Relaxed surfaces of Ni2Al6Pd6CuAu3 (Cm)

Miller indices refer to the conventional cell with roughly a = 8.3 Å, b = 8.2 Å, c = 15.1 Å, beta = 98.0°. A slab's termination, or an adsorbate's site, needn't be the most stable one. Unless it was free, the lattice is the bulk crystal's, which may come from another functional.

A (001) slab (12 Al, 6 Au, 2 Cu, 4 Ni and 12 Pd atoms), relaxed in r2SCAN with the first 20 atoms held:
36
Lattice="5.8516 0 0 -0.0178 5.8515 0 0 0 27.3548" pbc="T T F"
Au 1.414 4.424 5.923
Au 1.422 1.498 5.967
Au 4.34 4.425 5.967
Cu 4.349 1.498 6.219
Pd 2.891 0.036 7.903
Pd 5.815 0.037 7.905
Pd 2.882 2.96 7.902
Pd 5.806 2.961 7.903
Al 1.424 1.5 9.397
Al 4.347 1.5 9.381
Al 1.415 4.424 9.407
Al 4.339 4.423 9.397
Ni 2.888 0.034 10.802
Ni 5.817 0.034 10.799
Ni 2.879 2.964 10.81
Ni 5.809 2.963 10.802
Al 1.424 1.501 12.19
Al 4.346 1.501 12.189
Al 1.415 4.423 12.19
Al 4.337 4.423 12.19
Pd 2.892 0.04 13.84
Pd 5.812 0.039 13.833
Pd 2.883 2.959 13.845
Pd 5.803 2.959 13.84
Al 1.42 1.498 15.478
Al 4.349 1.498 15.505
Al 1.411 4.427 15.457
Al 4.34 4.427 15.478
Pd 2.888 0.036 16.971
Pd 5.815 0.037 16.974
Pd 2.879 2.964 16.967
Pd 5.807 2.963 16.971
Cu 4.344 1.503 18.652
Au 1.425 1.501 18.913
Au 4.337 4.422 18.913
Au 1.413 4.426 18.959

A (001) slab with H added as an adsorbate (24 Al, 12 Au, 4 Cu, 1 H, 8 Ni and 24 Pd atoms), relaxed in r2SCAN with the first 40 atoms held:
73
Lattice="5.8338 5.8515 0 -5.8693 5.8515 0 0 0 27.3548" pbc="T T F"
Au -4.438 4.424 5.923
Au 1.414 4.424 5.923
Au 1.422 1.498 5.967
Au -1.511 4.425 5.967
Au 4.34 4.425 5.967
Au 1.404 7.349 5.967
Cu -1.502 1.498 6.219
Cu -1.52 7.349 6.219
Pd -0.037 0.037 7.905
Pd -2.969 2.96 7.902
Pd -0.045 2.961 7.903
Pd 2.882 2.96 7.902
Pd -2.979 5.888 7.903
Pd -0.055 5.888 7.905
Pd 2.873 5.888 7.903
Pd -0.063 8.812 7.903
Al -1.504 1.5 9.381
Al 1.424 1.5 9.397
Al -4.437 4.424 9.407
Al -1.513 4.423 9.397
Al 1.415 4.424 9.407
Al 4.339 4.423 9.397
Al -1.522 7.351 9.381
Al 1.406 7.351 9.397
Ni -0.035 0.034 10.799
Ni -2.973 2.964 10.81
Ni -0.043 2.963 10.802
Ni 2.879 2.964 10.81
Ni -2.981 5.885 10.802
Ni -0.052 5.886 10.799
Ni 2.87 5.885 10.802
Ni -0.061 8.815 10.802
Al -1.506 1.501 12.189
Al 1.424 1.501 12.19
Al -4.437 4.423 12.19
Al -1.514 4.423 12.19
Al 1.415 4.423 12.19
Al 4.337 4.423 12.19
Al -1.523 7.353 12.189
Al 1.406 7.352 12.19
Pd -0.04 0.039 13.792
Pd -0.049 2.959 13.797
Pd -2.978 5.89 13.849
Pd 2.875 5.894 13.84
Pd 2.866 8.808 13.844
Pd 2.882 2.96 13.853
Pd -0.054 5.887 13.852
Pd -0.063 8.814 13.856
Al -1.482 1.499 15.501
Al 1.393 1.498 15.478
Al -4.441 4.428 15.456
Al -1.509 4.42 15.471
Al 1.41 4.424 15.456
Al 4.343 4.432 15.471
Al -1.531 7.35 15.498
Al 1.421 7.35 15.479
Pd -0.059 8.807 16.949
Pd -2.94 2.955 16.977
Pd -0.052 2.99 16.982
Pd 2.851 2.954 16.959
Pd -3.01 5.897 16.961
Pd -0.051 5.895 16.95
Pd 2.902 5.895 16.978
Pd 5.791 5.861 16.984
Cu -1.585 7.353 18.641
Cu -1.457 1.499 18.741
Au 1.411 1.5 18.949
Au -1.518 4.512 18.906
Au 1.416 4.477 18.947
Au 1.42 7.351 18.9
Au -1.535 10.189 18.906
Au 1.398 10.225 18.947
H -0.114 1.499 19.765

A (001) slab with H added as an adsorbate (24 Al, 12 Au, 4 Cu, 1 H, 8 Ni and 24 Pd atoms), relaxed in r2SCAN with the first 40 atoms held:
73
Lattice="5.8338 5.8515 0 -5.8693 5.8515 0 0 0 27.3548" pbc="T T F"
Au -4.438 4.424 5.923
Au 1.414 4.424 5.923
Au 1.422 1.498 5.967
Au -1.511 4.425 5.967
Au 4.34 4.425 5.967
Au 1.404 7.349 5.967
Cu -1.502 1.498 6.219
Cu -1.52 7.349 6.219
Pd -0.037 0.037 7.905
Pd -2.969 2.96 7.902
Pd -0.045 2.961 7.903
Pd 2.882 2.96 7.902
Pd -2.979 5.888 7.903
Pd -0.055 5.888 7.905
Pd 2.873 5.888 7.903
Pd -0.063 8.812 7.903
Al -1.504 1.5 9.381
Al 1.424 1.5 9.397
Al -4.437 4.424 9.407
Al -1.513 4.423 9.397
Al 1.415 4.424 9.407
Al 4.339 4.423 9.397
Al -1.522 7.351 9.381
Al 1.406 7.351 9.397
Ni -0.035 0.034 10.799
Ni -2.973 2.964 10.81
Ni -0.043 2.963 10.802
Ni 2.879 2.964 10.81
Ni -2.981 5.885 10.802
Ni -0.052 5.886 10.799
Ni 2.87 5.885 10.802
Ni -0.061 8.815 10.802
Al -1.506 1.501 12.189
Al 1.424 1.501 12.19
Al -4.437 4.423 12.19
Al -1.514 4.423 12.19
Al 1.415 4.423 12.19
Al 4.337 4.423 12.19
Al -1.523 7.353 12.189
Al 1.406 7.352 12.19
Pd 2.887 2.959 13.849
Pd -0.056 5.897 13.848
Pd 2.879 5.89 13.845
Pd 5.795 5.888 13.785
Pd -0.066 8.813 13.789
Pd -2.971 2.961 13.853
Pd -0.047 2.952 13.852
Pd -2.979 5.889 13.85
Al 1.42 4.425 15.449
Al 1.413 1.485 15.475
Al -1.514 4.425 15.472
Al 4.369 4.426 15.482
Al 4.34 7.337 15.505
Al -1.511 7.363 15.505
Al 1.396 7.362 15.475
Al 1.363 10.277 15.459
Pd -0.036 0.045 17.018
Pd -0.039 2.957 16.956
Pd 2.901 2.973 16.962
Pd -3.001 5.877 16.957
Pd -0.048 5.892 16.956
Pd 2.892 5.875 16.964
Pd -0.062 8.805 17.017
Pd 2.841 8.824 16.956
Cu -1.53 1.548 18.644
Cu -1.548 7.302 18.644
Au 1.456 1.532 18.908
Au -1.515 4.425 18.894
Au 1.405 4.425 18.942
Au 1.437 7.317 18.908
Au -4.36 4.425 19.046
Au 4.274 4.424 18.993
H -0.082 10.274 19.886

A (001) slab with H added as an adsorbate (24 Al, 12 Au, 4 Cu, 1 H, 8 Ni and 24 Pd atoms), relaxed in r2SCAN with the first 32 atoms held:
73
Lattice="5.8338 5.8515 0 -5.8693 5.8515 0 0 0 27.3548" pbc="T T F"
Au 1.426 1.502 5.946
Au -4.438 4.425 5.902
Au -1.515 4.421 5.946
Au 1.413 4.425 5.902
Au 4.337 4.421 5.946
Au 1.409 7.353 5.946
Cu -1.509 1.504 6.204
Cu -1.526 7.356 6.204
Pd -0.038 0.038 7.883
Pd -2.972 2.963 7.894
Pd -0.046 2.962 7.888
Pd 2.88 2.963 7.894
Pd -2.98 5.888 7.888
Pd -0.056 5.889 7.883
Pd 2.871 5.888 7.888
Pd -0.063 8.814 7.888
Al -1.501 1.497 9.359
Al 1.418 1.496 9.381
Al -4.442 4.429 9.398
Al -1.51 4.429 9.381
Al 1.409 4.429 9.398
Al 4.342 4.429 9.381
Al -1.519 7.348 9.359
Al 1.4 7.348 9.381
Pd -0.036 0.036 11.043
Pd -2.972 2.963 11.009
Pd -0.045 2.963 11.02
Pd 2.879 2.963 11.009
Pd -2.981 5.888 11.02
Pd -0.054 5.888 11.043
Pd 2.871 5.888 11.02
Pd -0.063 8.815 11.02
Al 1.428 1.502 12.665
Al -1.517 4.428 12.664
Al 1.418 4.428 12.662
Al 4.335 4.418 12.664
Al -1.524 7.354 12.67
Al 1.405 7.354 12.666
Al 4.326 7.354 12.666
Al 1.4 10.269 12.662
Ni -0.047 2.966 14.042
Ni 5.796 5.885 14.042
Ni -2.964 2.958 14.067
Ni 2.877 2.962 14.069
Ni -2.983 5.889 14.068
Ni -0.055 5.893 14.072
Ni 2.879 5.893 14.066
Ni -0.064 8.809 14.073
Al -1.484 1.5 15.484
Al 1.402 1.5 15.468
Al -1.512 4.428 15.463
Al 1.413 4.43 15.452
Al 4.34 4.423 15.463
Al -1.532 7.351 15.486
Al 1.417 7.351 15.47
Al 1.396 10.273 15.452
Pd -2.941 2.954 16.97
Pd -0.05 2.991 16.969
Pd 2.853 2.952 16.96
Pd -3.008 5.899 16.96
Pd -0.053 5.898 16.952
Pd 2.901 5.897 16.97
Pd 5.793 5.861 16.968
Pd -0.062 8.805 16.953
Cu -1.597 7.352 18.639
Cu -1.464 1.499 18.737
Au 1.409 1.5 18.944
Au 4.333 4.36 18.895
Au -1.519 4.492 18.896
Au 1.417 4.473 18.937
Au 1.44 7.351 18.891
Au 1.399 10.229 18.936
H -0.119 1.501 19.754

A (001) slab with H added as an adsorbate (24 Al, 12 Au, 4 Cu, 1 H, 8 Ni and 24 Pd atoms), relaxed in r2SCAN with the first 40 atoms held:
73
Lattice="5.8338 5.8515 0 -5.8693 5.8515 0 0 0 27.3548" pbc="T T F"
Au -4.438 4.424 5.923
Au 1.414 4.424 5.923
Au 1.422 1.498 5.967
Au -1.511 4.425 5.967
Au 4.34 4.425 5.967
Au 1.404 7.349 5.967
Cu -1.502 1.498 6.219
Cu -1.52 7.349 6.219
Pd -0.037 0.037 7.905
Pd -2.969 2.96 7.902
Pd -0.045 2.961 7.903
Pd 2.882 2.96 7.902
Pd -2.979 5.888 7.903
Pd -0.055 5.888 7.905
Pd 2.873 5.888 7.903
Pd -0.063 8.812 7.903
Al -1.504 1.5 9.381
Al 1.424 1.5 9.397
Al -4.437 4.424 9.407
Al -1.513 4.423 9.397
Al 1.415 4.424 9.407
Al 4.339 4.423 9.397
Al -1.522 7.351 9.381
Al 1.406 7.351 9.397
Ni -0.035 0.034 10.799
Ni -2.973 2.964 10.81
Ni -0.043 2.963 10.802
Ni 2.879 2.964 10.81
Ni -2.981 5.885 10.802
Ni -0.052 5.886 10.799
Ni 2.87 5.885 10.802
Ni -0.061 8.815 10.802
Al -1.506 1.501 12.189
Al 1.424 1.501 12.19
Al -4.437 4.423 12.19
Al -1.514 4.423 12.19
Al 1.415 4.423 12.19
Al 4.337 4.423 12.19
Al -1.523 7.353 12.189
Al 1.406 7.352 12.19
Pd -0.043 0.043 13.835
Pd -0.048 2.956 13.847
Pd 2.883 2.96 13.792
Pd -2.98 5.889 13.823
Pd -0.055 5.889 13.833
Pd 2.877 5.891 13.847
Pd -0.065 8.814 13.823
Pd -2.97 2.961 13.858
Al 1.414 4.424 15.45
Al -1.492 1.487 15.518
Al 1.414 1.489 15.481
Al -4.45 4.436 15.457
Al -1.512 4.427 15.471
Al 4.349 4.433 15.481
Al 1.403 7.35 15.471
Al -1.53 7.359 15.484
Pd 2.862 2.98 16.933
Pd -2.974 2.965 16.952
Pd -0.036 2.957 16.975
Pd -2.98 5.887 16.959
Pd -0.073 5.906 16.966
Pd 2.876 5.879 16.975
Pd -0.063 8.814 16.959
Pd -0.03 0.03 17.053
Cu -1.504 1.5 18.649
Cu -1.507 7.337 18.717
Au -1.532 4.414 18.905
Au 1.416 7.37 18.905
Au 1.542 1.564 18.951
Au 4.274 4.304 18.951
Au -4.428 4.414 18.957
Au 1.34 4.498 18.964
H -2.539 8.365 19.478

A (001) slab with O added as an adsorbate (24 Al, 12 Au, 4 Cu, 8 Ni, 1 O and 24 Pd atoms), relaxed in r2SCAN with the first 40 atoms held:
73
Lattice="5.8338 5.8515 0 -5.8693 5.8515 0 0 0 27.3548" pbc="T T F"
Au -4.438 4.424 5.923
Au 1.414 4.424 5.923
Au 1.422 1.498 5.967
Au -1.511 4.425 5.967
Au 4.34 4.425 5.967
Au 1.404 7.349 5.967
Cu -1.502 1.498 6.219
Cu -1.52 7.349 6.219
Pd -0.037 0.037 7.905
Pd -2.969 2.96 7.902
Pd -0.045 2.961 7.903
Pd 2.882 2.96 7.902
Pd -2.979 5.888 7.903
Pd -0.055 5.888 7.905
Pd 2.873 5.888 7.903
Pd -0.063 8.812 7.903
Al -1.504 1.5 9.381
Al 1.424 1.5 9.397
Al -4.437 4.424 9.407
Al -1.513 4.423 9.397
Al 1.415 4.424 9.407
Al 4.339 4.423 9.397
Al -1.522 7.351 9.381
Al 1.406 7.351 9.397
Ni -0.035 0.034 10.799
Ni -2.973 2.964 10.81
Ni -0.043 2.963 10.802
Ni 2.879 2.964 10.81
Ni -2.981 5.885 10.802
Ni -0.052 5.886 10.799
Ni 2.87 5.885 10.802
Ni -0.061 8.815 10.802
Al -1.506 1.501 12.189
Al 1.424 1.501 12.19
Al -4.437 4.423 12.19
Al -1.514 4.423 12.19
Al 1.415 4.423 12.19
Al 4.337 4.423 12.19
Al -1.523 7.353 12.189
Al 1.406 7.352 12.19
Pd -0.045 0.044 13.825
Pd -2.973 2.963 13.841
Pd -0.045 2.962 13.829
Pd -2.976 5.894 13.849
Pd 2.871 5.887 13.829
Pd -0.07 8.809 13.849
Pd 2.883 2.959 13.854
Pd -0.049 5.883 13.858
Al -4.45 4.436 15.445
Al -1.499 1.494 15.486
Al 1.423 1.504 15.486
Al -1.504 4.418 15.477
Al 1.418 4.419 15.486
Al 4.333 4.423 15.486
Al 1.41 7.342 15.477
Al -1.53 7.358 15.509
Pd -2.96 2.95 16.936
Pd -2.985 5.88 16.945
Pd 5.807 5.877 16.936
Pd -0.056 8.817 16.945
Pd -0.049 2.944 16.973
Pd 2.871 2.97 17.001
Pd -0.061 5.894 16.956
Pd 2.889 5.891 16.973
Cu -1.602 7.43 18.67
Cu 4.165 7.514 18.788
Au 1.401 4.436 18.926
Au -1.495 4.459 18.895
Au -4.39 7.285 18.938
Au 1.369 7.331 18.895
Au -1.465 10.219 18.938
Au 1.5 10.171 18.941
O -0.508 0.506 19.586
